Relaxed surfaces of CoTa3Sc2Ba6O18 (P-3m1)

Miller indices refer to the conventional cell with roughly a = 5.8 Å, c = 14.1 Å. A slab's termination, or an adsorbate's site, needn't be the most stable one. Unless it was free, the lattice is the bulk crystal's, which may come from another functional.

A (10-10) slab (18 Ba, 3 Co, 54 O, 6 Sc and 9 Ta atoms), relaxed in r2SCAN+rVV10 with the first 36 atoms held:
90
Lattice="5.7375 0 0 0 14.0644 0 0 0 30.7177" pbc="T T F"
O 0 8.188 12.071
O 1.4 5.877 12.88
O 4.337 5.877 12.88
O 1.42 12.94 12.869
O 4.318 12.94 12.869
O 2.869 10.644 13.631
Co 0 0 13.689
Ba 0 3.428 13.689
O 2.869 3.42 13.746
Ta 0 7.032 13.689
Ba 0 10.636 13.689
O 1.42 1.124 14.508
O 4.318 1.124 14.508
O 1.4 8.188 14.497
O 4.337 8.188 14.497
Ta 2.869 2.248 15.345
Ba 2.869 5.828 15.345
O 0 5.877 15.306
Sc 2.869 9.408 15.345
O 0 12.94 15.328
Ba 2.869 12.924 15.345
O 1.485 3.42 16.144
O 4.253 3.42 16.144
O 1.384 10.644 16.202
O 4.353 10.644 16.202
Ba 0 1.14 17.001
O 2.869 1.124 17.018
Sc 0 4.656 17.001
Ba 0 8.236 17.001
O 2.869 8.188 17.04
Ta 0 11.816 17.001
O 1.468 5.877 17.849
O 4.269 5.877 17.849
O 1.449 12.94 17.838
O 4.289 12.94 17.838
O 0 10.644 18.6
O 2.873 5.977 7.449
O 2.093 13.066 7.945
Ba 2.87 3.482 8.614
Ba 2.864 10.774 8.577
O 5.481 10.811 8.817
O 0.011 3.586 8.898
Ta 2.878 7.076 8.881
Co 2.768 0.088 9.02
O 1.472 8.241 9.246
O 4.392 8.058 9.301
O 4.256 1.244 9.602
O 1.519 1.277 9.603
Sc 5.72 9.527 10.185
Ba 0.042 12.958 10.24
Ta 5.717 2.333 10.315
O 2.828 5.825 10.268
O 2.958 12.958 10.391
Ba 5.733 5.779 10.473
O 1.381 3.494 11.236
O 4.341 3.495 11.207
O 1.505 10.657 11.173
O 4.209 10.588 11.266
Ta 2.883 11.807 12.042
O 0.002 1.153 12.066
Ba 2.876 1.166 12.073
Sc 2.857 4.604 12.085
Ba 2.865 8.311 12.112
Co 2.869 0.038 18.605
Ba 2.869 3.415 18.632
Ba 2.869 10.519 18.557
O 0 3.427 18.71
Ta 2.869 7.048 18.676
O 1.483 1.129 19.436
O 4.255 1.129 19.435
O 1.486 8.205 19.441
O 4.252 8.204 19.442
Ba 0 12.934 20.175
Ba 0 5.85 20.348
O 2.869 5.894 20.327
O 2.87 12.959 20.278
Ta 0 2.235 20.375
Sc 0 9.241 20.524
O 1.385 3.359 21.191
O 4.352 3.359 21.19
O 1.401 10.635 21.373
O 4.336 10.634 21.376
Ta 2.869 11.71 21.69
O 0 0.934 21.75
Sc 2.869 4.57 21.841
O 0.003 7.907 21.862
Ba 2.869 1.088 22.003
Ba 2.867 7.978 22.343
O 2.868 12.776 23.143
O 2.87 5.78 23.212

A (01-11) slab (18 Ba, 3 Co, 54 O, 6 Sc and 9 Ta atoms), relaxed in r2SCAN+rVV10 with the first 35 atoms held:
90
Lattice="5.7375 0 0 -2.8688 14.9163 0 0 0 29.4753" pbc="T T F"
O 1.449 0.322 12.187
O 4.289 0.322 12.187
Ba 0 7.702 12.205
O 2.869 7.735 12.152
Co 2.869 1.655 12.585
O 1.449 2.988 12.983
O 4.289 2.988 12.983
O 0 10.492 13.018
Ba 2.869 10.524 12.965
Ta 0 4.327 13.398
Ba 0 13.339 13.727
O 2.869 13.328 13.67
O 1.384 5.698 13.761
O 4.353 5.698 13.761
Sc 2.869 7.149 14.157
Ba 0 1.132 14.527
O 2.869 1.141 14.505
O -1.4 8.582 14.55
O 1.4 8.582 14.55
Ta 0 9.941 14.928
O 0 3.824 15.35
Ba 2.869 3.834 15.329
O -1.4 11.3 15.305
O 1.4 11.3 15.305
Sc 2.869 12.733 15.698
Ba 0 6.543 16.128
O -1.384 14.184 16.094
O 1.384 14.184 16.094
O 2.869 6.554 16.185
Ta 2.869 0.639 16.457
O 0 9.39 16.837
O 1.42 1.977 16.872
O 4.318 1.977 16.872
Ba 2.869 9.358 16.89
Co 0 3.31 17.27
Co 0 0.607 8.283
O 1.606 1.293 8.289
O 4.132 1.293 8.289
Ba 0 8.991 8.383
O 2.869 9.005 8.365
Ta 2.869 2.718 8.928
O 1.463 3.997 9.034
O 4.274 3.997 9.034
O 0 11.552 8.992
Ba 2.869 11.56 9.115
Sc 0 5.422 9.53
O 2.869 14.451 9.746
O 1.409 6.929 9.769
O 4.329 6.929 9.769
Ba 0 14.234 9.763
Ta 2.869 8.231 10.121
O -1.469 9.616 10.608
O 1.469 9.616 10.608
O 2.869 2.199 10.707
Ba 0 2.207 10.789
Sc 0 11.038 10.989
O -1.506 12.557 11.346
O 1.506 12.557 11.346
O 0 4.883 11.437
Ba 2.869 5.015 11.494
Ta 2.869 13.883 11.836
O 1.404 4.618 17.663
O 4.334 4.618 17.663
Ba 0 12.093 17.719
O 2.869 12.192 17.706
Ta 2.869 5.974 18.119
O 2.869 0.034 18.337
O 1.479 7.349 18.414
O 4.258 7.349 18.414
Ba 2.869 14.854 18.439
Sc 0 8.76 18.905
O 0 2.709 19.093
O -1.48 10.214 19.215
O 1.48 10.214 19.215
Ba 2.869 2.864 19.375
Ta 2.869 11.594 19.772
O 2.869 5.589 19.97
O -1.394 12.852 20.071
O 1.394 12.852 20.071
Ba 0 5.521 20.255
Sc 0 14.433 20.316
Ba 2.869 8.235 20.73
O 1.392 0.788 20.756
O 4.345 0.788 20.756
Ta 0 2.193 20.919
O 0 8.29 20.878
O 1.267 3.44 21.537
O 4.471 3.44 21.537
Ba 0 10.848 21.492
O 2.869 10.817 21.504

A (01-12) slab (18 Ba, 3 Co, 54 O, 6 Sc and 9 Ta atoms), relaxed in r2SCAN+rVV10 with the first 30 atoms held:
90
Lattice="5.7375 0 0 0 17.221 0 0 0 26.1033" pbc="T T F"
Co 0 0 12.013
O 1.42 1.391 12.034
O 4.318 1.391 12.034
O 1.485 4.21 12.045
O 4.253 4.21 12.045
Sc 0 5.714 12.032
O 1.468 7.2 12.02
O 4.269 7.2 12.02
Ta 2.869 8.611 12.013
O 1.468 10.021 12.007
O 4.269 10.021 12.007
Sc 0 11.507 11.995
O 1.485 13.011 11.982
O 4.253 13.011 11.982
Ta 2.869 14.429 11.958
O 1.42 15.83 11.993
O 4.318 15.83 11.993
Ta 2.869 2.792 12.069
O 2.869 14.395 13.94
O 0 0.028 14.001
Ba 2.869 0.025 14.024
O 2.869 8.6 14.001
Ba 2.869 11.505 14.024
Ba 0 14.421 13.992
Ba 0 2.843 14.061
O 2.869 2.839 14.084
O 0 5.694 14.145
Ba 2.869 5.667 14.093
Ba 0 8.583 14.061
O 0 11.489 14.084
O 1.388 4.332 7.948
O 4.35 4.332 7.948
O 1.382 7.13 7.932
O 4.356 7.13 7.932
Sc 2.869 8.638 7.943
O 1.368 10.195 7.905
O 4.369 10.195 7.905
O 1.365 1.309 7.985
O 4.373 1.309 7.985
Sc 2.869 2.811 7.994
Ta 0 11.603 8.03
O 1.441 12.989 8.026
O 4.297 12.989 8.026
Ta 0 5.718 8.055
Co 2.869 14.38 8.135
O 1.438 15.756 8.075
O 4.299 15.756 8.075
Ta 0 17.128 8.163
Ba 0 8.652 9.843
Ba 2.869 11.538 9.848
Ba 0 2.809 9.934
O 0 5.722 9.931
Ba 2.869 5.721 9.889
O 0 11.515 9.905
Ba 0 14.368 9.935
Ba 2.869 17.205 9.939
O 2.869 2.825 10.04
O 2.869 8.623 9.972
O 2.869 14.392 9.967
O 0 17.216 10.046
Ta 0 0.067 16.04
O 1.447 1.471 16.072
O 4.29 1.471 16.072
Co 2.869 2.851 16.102
O 1.451 4.241 16.12
O 4.286 4.241 16.12
Ta 0 5.651 16.145
O 1.391 10.071 16.12
O 4.346 10.071 16.12
Ta 0 11.488 16.109
O 1.4 12.893 16.104
O 4.338 12.893 16.104
O 1.381 15.882 16.07
O 4.357 15.882 16.07
O 1.385 7.061 16.165
O 4.353 7.061 16.165
Sc 2.869 8.581 16.202
Sc 2.869 14.381 16.151
O 0 0.059 18.011
Ba 2.869 0.104 17.969
Ba 0 2.833 17.994
O 2.869 2.838 18.028
Ba 2.869 5.581 18.038
Ba 0 14.402 18.019
O 0 5.621 18.119
Ba 0 8.585 18.067
O 0 11.5 18.089
Ba 2.869 11.486 18.052
O 2.869 8.641 18.209
O 2.869 14.4 18.161
